Relaxed surfaces of Re3Ta3Co2B (P-62m)

Miller indices refer to the conventional cell with roughly a = 6.6 Å, c = 3.2 Å. A slab's termination, or an adsorbate's site, needn't be the most stable one. Unless it was free, the lattice is the bulk crystal's, which may come from another functional.

A (11-21) slab (5 B, 10 Co, 15 Re and 15 Ta atoms, net moment 1.6 μB), relaxed in r2SCAN with the first 15 atoms held:
45
Lattice="7.4521 0 0 -1.7954 7.2326 0 0 0 25.2171" pbc="T T F"
B 1.931 2.468 10.879
Re 3.325 4.251 10.908
Co 5.657 0.88 12.022
Co -0.508 5.702 12.022
Ta 5.621 3.473 12.274
Ta 2.016 6.292 12.274
Re 3.325 1.93 12.579
Re 1.072 3.692 12.579
Ta 0.729 0.932 12.662
B 3.218 4.114 13.166
Re 4.612 5.897 13.195
Co 2.574 0.115 14.309
Co -0.508 2.526 14.309
Ta 5.099 0.705 14.56
Ta -0.544 5.118 14.56
Co 1.025 4.774 7.395
Co 4.456 2.512 7.636
Ta -0.407 2.767 7.734
Ta 3.022 0.071 7.884
Re 6.012 0.361 8.127
Re -1.11 5.876 8.136
Ta 3.451 4.969 8.198
B 0.751 0.838 8.433
Re 2.129 2.604 8.633
Co 5.563 4.007 9.403
Co 2.587 6.53 9.837
Ta 0.689 4.665 9.943
Ta 4.363 1.776 10.05
Re 2 0.288 10.309
Re -0.193 2.034 10.251
Ta 5.104 6.445 10.443
Ta 2.04 2.606 14.919
Re 4.619 3.563 14.898
Re 2.349 5.339 14.897
Re 0.287 0.365 15.397
B 4.535 5.794 15.383
Co 3.813 1.738 16.786
Ta 6.299 2.383 16.838
Co 0.757 4.122 16.779
Ta 0.794 6.697 16.836
Re 5.944 5.255 17.041
Re 3.671 7.039 17.044
Ta 3.397 4.359 17.128
Re 1.52 1.947 17.343
B 0.161 0.194 17.602

A (10-11) slab (4 B, 8 Co, 12 Re and 12 Ta atoms, net moment 2 μB), relaxed in r2SCAN with the first 14 atoms held:
36
Lattice="6.7781 0 0 3.389 6.6369 0 0 0 25.5549" pbc="T T F"
Re 0.826 0.18 10.856
Co 6.778 6.351 11.102
Ta 2.642 2.168 11.559
B 6.778 2.168 11.559
Co 3.389 4.621 12.015
Re 7.604 4.155 12.261
Ta 5.457 0.144 12.627
Re 5.127 2.89 12.928
Ta 5.457 5.637 13.23
Re 7.604 1.626 13.596
Co 3.389 1.16 13.841
Ta 2.642 3.613 14.298
B 6.778 3.613 14.298
Co 3.389 6.066 14.754
Re 8.643 6.454 7.685
Ta 5.427 2.417 7.899
Co 6.647 4.807 8.137
Re 4.223 5.278 8.348
B 6.973 0.76 8.731
Ta 2.752 0.599 8.88
Co 3.338 3.192 9.146
Re 7.658 2.707 9.502
Ta 8.676 5.284 9.915
Re 5.161 1.41 10.198
Ta 5.472 4.203 10.454
Re 7.605 5.622 14.959
Ta 5.398 1.613 15.369
Re 5.143 4.393 15.677
Ta 2.075 0.546 15.934
Re 7.62 3.111 16.32
Co 3.372 2.689 16.861
Ta 9.327 5.083 16.962
B 6.832 5.193 16.994
Re 4.35 0.557 17.457
Co 6.723 0.961 17.506
Ta 5.521 3.339 17.899

A (20-21) slab (5 B, 10 Co, 15 Re and 15 Ta atoms, net moment 0.1 μB), relaxed in r2SCAN with the first 16 atoms held:
45
Lattice="6.7781 0 0 3.389 8.5336 0 0 0 24.9558" pbc="T T F"
Re 5.127 0 11.115
Ta 8.846 5.836 11.711
Co 3.389 3.594 11.825
Ta 2.642 1.124 12.18
B 6.778 1.124 12.18
Re 7.604 3.232 12.207
Re 4.215 7.55 12.153
Co 6.778 7.188 12.535
Ta 5.457 4.946 12.649
Re 5.127 2.248 13.245
Ta 8.846 8.083 13.841
Co 3.389 5.842 13.955
Re 0.826 1.264 14.283
Ta 2.642 3.372 14.31
B 6.778 3.372 14.31
Re 7.604 5.48 14.338
Co 6.709 7.472 7.556
Ta 1.998 1.125 7.704
Co 6.645 2.561 8.064
Re 4.182 2.986 8.14
B 3.463 5.08 8.087
Ta 5.912 5.068 8.104
Re 4.196 7.238 8.062
Ta 5.39 0.357 8.447
Re 8.534 6.337 8.92
Ta 1.84 3.717 9.419
Co 3.383 1.538 9.81
Re 0.825 0.994 10.035
Ta 6.091 7.491 10.002
B 3.403 7.391 10.113
Re 4.209 5.289 10.151
Ta 5.591 2.779 10.45
Co 6.78 5.096 10.488
Ta 5.431 7.321 14.619
Co 3.442 0.963 14.859
Re 5.213 4.65 15.599
Ta 5.595 1.861 15.934
Co 3.324 8.029 16.197
Re 7.686 3.469 16.34
Re 7.606 7.681 16.306
Ta 2.653 5.61 16.385
B 7.087 5.542 16.566
Co 3.428 3.071 16.67
Ta 1.873 1.007 16.768
Re 5.207 6.658 17.09

A (0001) slab (4 B, 8 Co, 12 Re and 12 Ta atoms), relaxed in r2SCAN with the first 18 atoms held:
36
Lattice="6.7781 0 0 -3.389 5.87 0 0 0 25.7395" pbc="T T F"
B 0 0 10.547
Ta 2.642 0 10.547
Ta -1.321 2.288 10.547
Ta 2.068 3.582 10.547
Re 5.127 0 12.096
Re 0.826 1.43 12.096
Co 3.389 1.957 12.096
Co 0 3.913 12.096
Re -2.563 4.44 12.096
B 0 0 13.644
Ta 2.642 0 13.644
Ta -1.321 2.288 13.644
Ta 2.068 3.582 13.644
Re 5.127 0 15.193
Re 0.826 1.43 15.193
Co 3.389 1.957 15.193
Co 0 3.913 15.193
Re -2.563 4.44 15.193
B 0 0 7.517
Ta 2.519 0 7.582
Ta -1.26 2.182 7.582
Ta 2.129 3.688 7.582
Co 3.389 1.957 8.795
Co 0 3.913 8.795
Re 5.123 0 8.982
Re 0.828 1.434 8.982
Re -2.561 4.437 8.982
B 0 0 16.688
Ta -1.347 2.335 16.784
Ta 2.04 3.536 16.784
Ta -0.694 5.869 16.784
Re 5.06 0.001 18.07
Re 0.86 1.487 18.07
Re 4.247 4.382 18.07
Co 3.389 1.957 18.373
Co 0 3.913 18.375
